Relaxed structures: Pnma NaMgF3(010) on Cmcm Ta3N5(110)

2 cells of NaMgF3(010) on 1 of Ta3N5(110), with [100] along [1-10]; the film is strained by +0.6% and −2.5% in the plane and +0.7% along its normal. The learned potential PET-MAD placed the film on the substrate, for up to three pairs of terminations. DFT then relaxed up to 6 Å on each side of the interface, with the rest of the substrate held and the rest of the film rigid, and the same atoms of each slab alone.

The interface (60 F, 20 Mg, 70 N, 20 Na and 42 Ta atoms), relaxed in r2SCAN+rVV10:
212
Lattice="5.4743 0 0 0 10.272 0 0 0 57.6" pbc="T T F"
N 0.017 5.902 7.202
N 0.022 9.509 7.204
N 0.725 2.568 7.505
Ta 0.86 7.705 7.738
Ta 1.366 0.642 7.923
Ta 1.364 4.5 7.923
N 2.422 6.398 8.045
N 2.427 9.009 8.041
N 3.302 1.212 8.405
N 3.303 3.927 8.4
Ta 4.069 5.758 8.681
Ta 4.071 9.65 8.683
Ta 4.644 2.568 8.958
N 5.16 7.705 9.229
N 0.367 0.751 9.491
N 0.366 4.384 9.49
N 3.914 5.898 10.796
N 3.913 9.512 10.796
N 4.569 2.568 11.052
Ta 4.955 7.702 11.255
Ta 0.092 0.607 11.483
Ta 0.092 4.526 11.483
N 0.919 6.36 11.836
N 0.922 9.046 11.837
N 1.83 1.224 12.104
N 1.83 3.912 12.104
Ta 2.659 5.753 12.417
Ta 2.659 9.655 12.417
Ta 3.265 2.568 12.647
N 3.649 7.704 12.792
N 4.333 0.757 13.05
N 4.333 4.379 13.05
N 2.53 5.893 14.439
N 2.53 9.515 14.439
N 3.214 2.568 14.698
Ta 3.597 7.704 14.843
Ta 4.203 0.617 15.072
Ta 4.203 4.519 15.072
N 5.033 6.36 15.386
N 5.033 9.048 15.386
N 0.459 1.224 15.727
N 0.459 3.912 15.727
Ta 1.289 5.753 16.041
Ta 1.289 9.655 16.041
Ta 1.895 2.568 16.27
N 2.278 7.704 16.415
N 2.962 0.757 16.674
N 2.962 4.379 16.674
N 1.159 5.893 18.063
N 1.159 9.515 18.063
N 1.843 2.568 18.321
Ta 2.226 7.704 18.466
Ta 2.832 0.617 18.696
Ta 2.832 4.519 18.696
N 3.662 6.36 19.009
N 3.662 9.048 19.009
N 4.563 1.224 19.35
N 4.563 3.912 19.35
Ta 5.392 5.753 19.664
Ta 5.392 9.655 19.664
Ta 0.524 2.568 19.893
N 0.907 7.704 20.038
N 1.591 0.757 20.297
N 1.591 4.379 20.297
N 5.263 5.893 21.686
N 5.263 9.515 21.686
N 0.472 2.568 21.945
Ta 0.856 7.704 22.09
Ta 1.462 0.617 22.319
Ta 1.462 4.519 22.319
N 2.291 6.36 22.633
N 2.291 9.048 22.633
N 3.192 1.224 22.974
N 3.192 3.912 22.974
Ta 4.021 5.753 23.288
Ta 4.021 9.655 23.288
Ta 4.627 2.568 23.517
N 5.011 7.704 23.662
N 0.221 0.757 23.921
N 0.221 4.379 23.921
N 3.892 5.893 25.309
N 3.892 9.515 25.309
N 4.576 2.568 25.568
Ta 4.959 7.704 25.713
Ta 0.091 0.617 25.942
Ta 0.091 4.519 25.942
N 0.915 6.357 26.234
N 0.921 9.051 26.245
N 1.832 1.227 26.552
N 1.819 3.902 26.559
Ta 2.644 5.723 26.856
Ta 2.653 9.671 26.89
Ta 3.276 2.541 27.136
N 3.632 7.71 27.287
N 4.307 4.366 27.547
N 4.338 0.772 27.595
N 2.459 5.859 28.849
N 2.41 9.56 28.89
N 3.08 2.529 29.181
Ta 3.556 7.71 29.332
Ta 4.194 4.538 29.585
Ta 4.142 0.628 29.726
N 4.953 9.068 29.861
N 0.441 3.862 30.054
N 4.922 6.342 30.061
Ta 1.39 5.765 30.421
Ta 1.326 9.563 30.469
N 0.262 1.242 30.602
Ta 1.87 2.585 30.701
N 2.072 7.675 30.698
N 2.814 4.412 31.083
N 2.747 0.684 31.225
F 0.928 9.031 32.61
F 1.26 3.17 32.706
F 1.226 5.957 32.744
F 3.693 8.286 32.964
Mg 2.798 4.54 33.12
Mg 5.321 7.366 33.058
F 3.882 2.98 33.151
Mg 2.746 9.914 33.24
Mg 5.425 1.917 33.358
F 4.185 5.802 33.563
F 4.324 0.484 33.892
F 1.521 0.967 33.908
F 2.402 4.359 35.045
Na 0.17 4.822 35.025
F -0.001 7.61 35.02
Na 3.071 7.145 35.085
Na 3.014 2.093 35.176
F 5.361 2.656 35.204
F 2.502 9.239 35.169
Na 0.314 9.834 35.276
F 4.349 5.688 36.619
F 4.373 0.545 36.714
F 1.648 1.133 36.726
F 1.653 6.295 36.67
Mg 2.691 4.706 37.034
Mg 0 7.235 37.034
Mg 2.725 9.817 37.042
Mg 5.466 2.124 37.066
F 3.792 3.133 37.385
F 3.84 8.238 37.392
F 1.063 8.825 37.436
F 1.078 3.707 37.469
F 2.885 0.044 38.959
F 0.156 1.619 38.96
Na 2.387 2.21 38.959
Na 5.13 4.587 38.959
F 2.885 5.18 38.959
F 0.156 6.755 38.96
Na 2.387 7.346 38.959
Na 5.13 9.723 38.959
F 3.814 3.111 40.47
F 1.075 3.682 40.476
F 3.814 8.247 40.47
F 1.075 8.818 40.476
Mg 5.452 2.111 40.861
Mg 2.715 4.68 40.861
Mg 5.452 7.247 40.861
Mg 2.715 9.816 40.861
F 4.355 0.542 41.247
F 4.355 5.678 41.247
F 1.617 1.113 41.251
F 1.617 6.249 41.251
Na 3.042 2.013 42.763
F 5.273 2.603 42.762
F 2.546 4.182 42.763
Na 0.297 4.771 42.762
Na 3.042 7.149 42.763
F 5.273 7.739 42.762
F 2.546 9.318 42.763
Na 0.297 9.907 42.762
F 4.355 0.541 44.278
F 1.616 1.113 44.275
F 4.355 5.677 44.278
F 1.616 6.25 44.275
Mg 5.451 2.112 44.665
Mg 2.714 4.681 44.664
Mg 5.451 7.248 44.665
Mg 2.714 9.817 44.664
F 3.813 3.111 45.055
F 1.074 3.682 45.05
F 3.813 8.247 45.055
F 1.074 8.818 45.05
F 2.884 0.033 46.577
F 0.146 1.627 46.578
Na 2.378 2.216 46.566
Na 5.117 4.58 46.561
F 2.884 5.169 46.577
F 0.146 6.763 46.578
Na 2.378 7.352 46.566
Na 5.117 9.716 46.561
F 3.792 3.093 48.117
F 1.055 3.705 48.115
F 3.792 8.229 48.117
F 1.055 8.841 48.115
Mg 5.455 2.104 48.496
Mg 2.718 4.694 48.495
Mg 5.455 7.24 48.496
Mg 2.718 9.83 48.495
F 4.377 0.517 48.854
F 1.64 1.143 48.855
F 4.377 5.653 48.854
F 1.64 6.279 48.855
Na 3.072 2.147 50.256
Na 0.333 4.652 50.255
Na 3.072 7.283 50.256
Na 0.333 9.789 50.255
F 5.281 2.501 50.411
F 2.542 4.298 50.41
F 5.281 7.637 50.411
F 2.542 9.434 50.41

The strained slab of Pnma NaMgF3(010) alone (60 F, 20 Mg and 20 Na atoms), relaxed in r2SCAN+rVV10:
100
Lattice="5.4743 0 0 0 10.272 0 0 0 30.72" pbc="T T F"
F 3.882 3.164 6.547
F 1.144 8.772 6.548
F 1.143 3.638 6.553
F 3.881 8.298 6.552
Mg 5.467 2.2 7.027
Mg 2.731 4.6 7.028
Mg 5.468 7.336 7.028
Mg 2.73 9.736 7.027
F 4.273 0.642 7.302
F 1.536 1.022 7.302
F 4.276 5.778 7.304
F 1.539 6.159 7.305
Na 3.007 1.976 8.832
Na 0.272 4.82 8.83
Na 3.009 7.115 8.832
Na 0.269 9.959 8.83
F 5.277 2.633 8.918
F 2.542 4.164 8.918
F 5.279 7.771 8.918
F 2.54 9.302 8.917
F 4.337 0.551 10.401
F 1.599 1.11 10.399
F 4.338 5.687 10.4
F 1.601 6.246 10.399
Mg 5.438 2.118 10.823
Mg 2.702 4.68 10.822
Mg 5.439 7.254 10.822
Mg 2.701 9.816 10.823
F 3.808 3.119 11.23
F 1.071 3.679 11.228
F 3.808 8.255 11.229
F 1.071 8.814 11.229
F 2.874 0.044 12.733
F 0.144 1.618 12.733
Na 2.376 2.21 12.732
Na 5.119 4.587 12.733
F 2.874 5.18 12.733
F 0.144 6.755 12.733
Na 2.376 7.346 12.732
Na 5.119 9.723 12.733
F 3.803 3.111 14.244
F 1.064 3.681 14.249
F 3.803 8.247 14.244
F 1.064 8.817 14.249
Mg 5.441 2.111 14.634
Mg 2.704 4.68 14.634
Mg 5.441 7.247 14.634
Mg 2.704 9.816 14.634
F 4.344 0.542 15.02
F 1.606 1.113 15.025
F 4.344 5.678 15.02
F 1.606 6.249 15.025
Na 3.031 2.013 16.537
F 5.262 2.603 16.536
F 2.535 4.182 16.536
Na 0.286 4.771 16.535
Na 3.031 7.149 16.537
F 5.262 7.739 16.536
F 2.535 9.318 16.536
Na 0.286 9.906 16.535
F 1.605 1.113 18.048
F 1.605 6.249 18.048
F 4.344 0.541 18.052
F 4.344 5.677 18.052
Mg 5.44 2.112 18.438
Mg 2.703 4.681 18.438
Mg 5.44 7.248 18.438
Mg 2.703 9.817 18.438
F 3.802 3.111 18.828
F 1.063 3.682 18.824
F 3.802 8.247 18.828
F 1.063 8.818 18.824
Na 2.367 2.216 20.34
Na 5.106 4.58 20.335
Na 2.367 7.352 20.34
Na 5.106 9.716 20.335
F 2.873 0.033 20.351
F 0.135 1.627 20.352
F 2.873 5.169 20.351
F 0.135 6.763 20.352
F 3.781 3.093 21.89
F 1.044 3.705 21.888
F 3.781 8.229 21.89
F 1.044 8.841 21.888
Mg 5.444 2.104 22.27
Mg 2.707 4.694 22.269
Mg 5.444 7.24 22.27
Mg 2.707 9.83 22.269
F 4.366 0.516 22.628
F 1.629 1.143 22.628
F 4.366 5.652 22.628
F 1.629 6.279 22.628
Na 3.061 2.147 24.029
Na 0.322 4.652 24.029
Na 3.061 7.282 24.029
Na 0.322 9.788 24.029
F 5.27 2.501 24.184
F 2.531 4.298 24.183
F 5.27 7.637 24.184
F 2.531 9.434 24.183

The interface (60 F, 20 Mg, 70 N, 20 Na and 42 Ta atoms), relaxed in r2SCAN+rVV10:
212
Lattice="5.4743 0 0 0 10.272 0 0 0 57.6" pbc="T T F"
N 0.017 5.902 7.144
N 0.022 9.509 7.147
N 0.725 2.568 7.448
Ta 0.86 7.705 7.681
Ta 1.366 0.642 7.866
Ta 1.364 4.5 7.865
N 2.422 6.398 7.988
N 2.427 9.009 7.983
N 3.302 1.212 8.348
N 3.303 3.927 8.343
Ta 4.069 5.758 8.624
Ta 4.071 9.65 8.625
Ta 4.644 2.568 8.9
N 5.16 7.705 9.172
N 0.367 0.751 9.434
N 0.366 4.384 9.433
N 3.914 5.898 10.739
N 3.913 9.512 10.738
N 4.569 2.568 10.994
Ta 4.955 7.702 11.198
Ta 0.092 0.607 11.426
Ta 0.092 4.526 11.426
N 0.919 6.36 11.779
N 0.922 9.046 11.779
N 1.83 1.224 12.046
N 1.83 3.912 12.046
Ta 2.659 5.753 12.36
Ta 2.659 9.655 12.36
Ta 3.265 2.568 12.589
N 3.649 7.704 12.734
N 4.333 0.757 12.993
N 4.333 4.379 12.993
N 2.53 5.893 14.382
N 2.53 9.515 14.382
N 3.214 2.568 14.641
Ta 3.597 7.704 14.786
Ta 4.203 0.617 15.015
Ta 4.203 4.519 15.015
N 5.033 6.36 15.329
N 5.033 9.048 15.329
N 0.459 1.224 15.669
N 0.459 3.912 15.669
Ta 1.289 5.753 15.983
Ta 1.289 9.655 15.983
Ta 1.895 2.568 16.213
N 2.278 7.704 16.358
N 2.962 0.757 16.616
N 2.962 4.379 16.616
N 1.159 5.893 18.005
N 1.159 9.515 18.005
N 1.843 2.568 18.264
Ta 2.226 7.704 18.409
Ta 2.832 0.617 18.638
Ta 2.832 4.519 18.638
N 3.662 6.36 18.952
N 3.662 9.048 18.952
N 4.563 1.224 19.293
N 4.563 3.912 19.293
Ta 5.392 5.753 19.607
Ta 5.392 9.655 19.607
Ta 0.524 2.568 19.836
N 0.907 7.704 19.981
N 1.591 0.757 20.24
N 1.591 4.379 20.24
N 5.263 5.893 21.629
N 5.263 9.515 21.629
N 0.472 2.568 21.887
Ta 0.856 7.704 22.032
Ta 1.462 0.617 22.262
Ta 1.462 4.519 22.262
N 2.291 6.36 22.576
N 2.291 9.048 22.576
N 3.192 1.224 22.916
N 3.192 3.912 22.916
Ta 4.021 5.753 23.23
Ta 4.021 9.655 23.23
Ta 4.627 2.568 23.459
N 5.011 7.704 23.605
N 0.221 0.757 23.863
N 0.221 4.379 23.863
N 3.892 5.893 25.252
N 3.892 9.515 25.252
N 4.576 2.568 25.511
Ta 4.959 7.704 25.656
Ta 0.091 0.617 25.885
Ta 0.091 4.519 25.885
N 0.923 6.359 26.179
N 0.921 9.05 26.17
N 1.821 1.228 26.514
N 1.821 3.914 26.523
Ta 2.65 5.747 26.841
Ta 2.649 9.67 26.818
Ta 3.264 2.574 27.071
N 3.645 7.701 27.257
N 4.317 0.754 27.485
N 4.319 4.384 27.502
N 2.421 9.537 28.818
N 2.403 5.887 28.854
N 3.141 2.561 29.098
Ta 3.544 7.702 29.314
Ta 4.202 0.607 29.535
Ta 4.202 4.528 29.566
N 4.957 6.351 29.888
N 4.936 9.056 29.926
N 0.406 1.273 30.212
N 0.391 3.876 30.277
Ta 1.375 9.666 30.409
Ta 1.355 5.761 30.465
Ta 1.975 2.574 30.658
N 2.04 7.743 30.779
N 2.894 0.712 31.076
N 2.854 4.391 31.065
Na 5.133 1.981 32.475
Na 3.801 9.376 32.618
F 0.588 9.924 32.582
F 1.913 2.462 32.743
F 0.651 5.643 32.664
Na 3.756 5.204 32.978
F 3.357 7.272 33.051
Na 1.109 7.717 33.097
F 4.832 3.526 34.085
F 4.384 0.975 34.465
F 2.331 9.234 34.509
Mg 3.118 2.526 34.604
F 2.343 4.246 34.552
F 5.049 8.558 34.567
Mg 0.607 5.009 34.674
Mg 0.618 10.161 34.655
Mg 3.368 7.599 34.901
F 1.608 1.471 35.169
F 4.479 6.006 35.19
F 1.67 6.641 35.173
Na 2.983 0.042 36.567
F 3.509 2.788 36.58
F 0.712 4.474 36.64
Na 2.999 5.034 36.64
F 0.662 9.776 36.632
Na 0.241 2.324 36.709
Na 0.276 7.535 36.678
F 3.49 8.127 36.738
F 4.397 0.858 38.182
F 1.658 1.429 38.187
F 4.397 5.994 38.182
F 1.658 6.565 38.187
Mg 3.299 2.428 38.573
Mg 0.561 4.995 38.572
Mg 3.299 7.564 38.573
Mg 0.561 10.131 38.572
F 4.938 3.426 38.959
F 2.2 3.996 38.963
F 4.938 8.562 38.959
F 2.2 9.132 38.963
F 0.382 0.351 40.474
F 3.129 1.929 40.475
Na 0.88 2.518 40.474
Na 3.625 4.897 40.475
F 0.382 5.487 40.474
F 3.129 7.066 40.475
Na 0.88 7.654 40.474
Na 3.625 10.033 40.475
F 4.939 3.425 41.99
F 2.199 3.997 41.986
F 4.939 8.561 41.99
F 2.199 9.133 41.986
Mg 3.297 2.429 42.376
Mg 0.56 4.996 42.377
Mg 3.297 7.565 42.376
Mg 0.56 10.132 42.377
F 4.396 0.859 42.767
F 1.658 1.43 42.762
F 4.396 5.995 42.767
F 1.658 6.566 42.762
Na 0.239 2.335 44.278
F 3.468 2.928 44.278
F 0.739 4.502 44.278
Na 2.97 5.094 44.277
Na 0.239 7.471 44.278
F 3.468 8.064 44.278
F 0.739 9.638 44.278
Na 2.97 10.23 44.277
F 4.401 0.865 45.787
F 1.666 1.429 45.788
F 4.401 6.001 45.787
F 1.666 6.565 45.788
Mg 3.299 2.429 46.184
Mg 0.561 5 46.185
Mg 3.299 7.566 46.184
Mg 0.561 10.136 46.185
F 4.932 3.435 46.605
F 2.196 3.994 46.608
F 4.932 8.571 46.605
F 2.196 9.13 46.608
F 0.403 0.375 48.091
F 3.14 1.918 48.09
F 0.403 5.511 48.091
F 3.14 7.054 48.09
Na 0.87 2.565 48.163
Na 3.608 4.866 48.164
Na 0.87 7.701 48.163
Na 3.608 10.002 48.164
F 4.873 3.526 49.718
F 2.135 3.905 49.72
F 4.873 8.662 49.718
F 2.135 9.041 49.72
Mg 3.327 2.348 49.975
Mg 0.59 5.084 49.977
Mg 3.327 7.484 49.975
Mg 0.59 10.22 49.977
F 4.487 0.919 50.471
F 1.75 1.376 50.47
F 4.487 6.055 50.471
F 1.75 6.512 50.47

The strained slab of Pnma NaMgF3(010) alone (60 F, 20 Mg and 20 Na atoms), relaxed in r2SCAN+rVV10:
100
Lattice="5.4743 0 0 0 10.272 0 0 0 30.72" pbc="T T F"
F 0.387 0.257 6.537
F 3.127 2.05 6.538
F 0.39 5.361 6.538
F 3.123 7.154 6.537
Na 0.918 2.398 6.68
Na 3.655 5.013 6.679
Na 0.916 7.506 6.683
Na 3.654 10.176 6.68
F 4.98 3.382 8.111
F 2.243 4.029 8.11
F 4.975 8.523 8.089
F 2.238 9.16 8.089
Mg 3.309 7.566 8.442
Mg 0.572 10.117 8.442
Mg 3.31 2.432 8.451
Mg 0.573 4.98 8.451
F 4.382 0.83 8.832
F 1.649 1.442 8.832
F 4.386 5.969 8.832
F 1.644 6.582 8.832
Na 0.236 2.323 10.375
F 3.474 2.904 10.373
F 0.739 4.506 10.373
Na 2.975 5.086 10.376
Na 0.236 7.46 10.379
F 3.474 8.042 10.368
F 0.739 9.642 10.368
Na 2.973 10.223 10.377
F 4.402 0.852 11.895
F 1.663 1.423 11.9
F 4.402 5.988 11.895
F 1.663 6.559 11.9
Mg 3.304 2.421 12.285
Mg 0.567 4.989 12.285
Mg 3.304 7.557 12.285
Mg 0.567 10.125 12.285
F 4.944 3.42 12.671
F 2.205 3.99 12.675
F 4.944 8.556 12.671
F 2.205 9.126 12.675
F 0.387 0.345 14.187
F 3.135 1.923 14.187
Na 0.885 2.512 14.186
Na 3.63 4.891 14.188
F 0.387 5.481 14.187
F 3.135 7.059 14.187
Na 0.885 7.648 14.186
Na 3.63 10.027 14.188
F 4.944 3.419 15.703
F 2.204 3.991 15.699
F 4.944 8.555 15.703
F 2.204 9.127 15.699
Mg 3.303 2.422 16.089
Mg 0.565 4.989 16.089
Mg 3.303 7.559 16.089
Mg 0.565 10.126 16.089
F 4.402 0.853 16.479
F 1.663 1.423 16.474
F 4.402 5.989 16.479
F 1.663 6.56 16.474
Na 0.244 2.329 17.99
F 3.474 2.921 17.99
F 0.744 4.496 17.991
Na 2.976 5.088 17.99
Na 0.244 7.465 17.99
F 3.474 8.057 17.99
F 0.744 9.632 17.991
Na 2.976 10.224 17.99
F 4.407 0.859 19.5
F 1.671 1.423 19.5
F 4.407 5.995 19.5
F 1.671 6.559 19.5
Mg 3.304 2.423 19.896
Mg 0.566 4.994 19.897
Mg 3.304 7.559 19.896
Mg 0.566 10.13 19.897
F 4.938 3.429 20.317
F 2.201 3.988 20.32
F 4.938 8.565 20.317
F 2.201 9.124 20.32
F 0.408 0.369 21.803
F 3.145 1.912 21.803
F 0.408 5.505 21.803
F 3.145 7.048 21.803
Na 0.875 2.559 21.876
Na 3.613 4.86 21.877
Na 0.875 7.695 21.876
Na 3.613 9.996 21.877
F 4.878 3.519 23.43
F 2.141 3.899 23.432
F 4.878 8.656 23.43
F 2.141 9.035 23.432
Mg 3.332 2.341 23.688
Mg 0.595 5.077 23.689
Mg 3.332 7.478 23.688
Mg 0.595 10.214 23.689
F 4.492 0.913 24.183
F 1.755 1.37 24.182
F 4.492 6.049 24.183
F 1.755 6.506 24.182
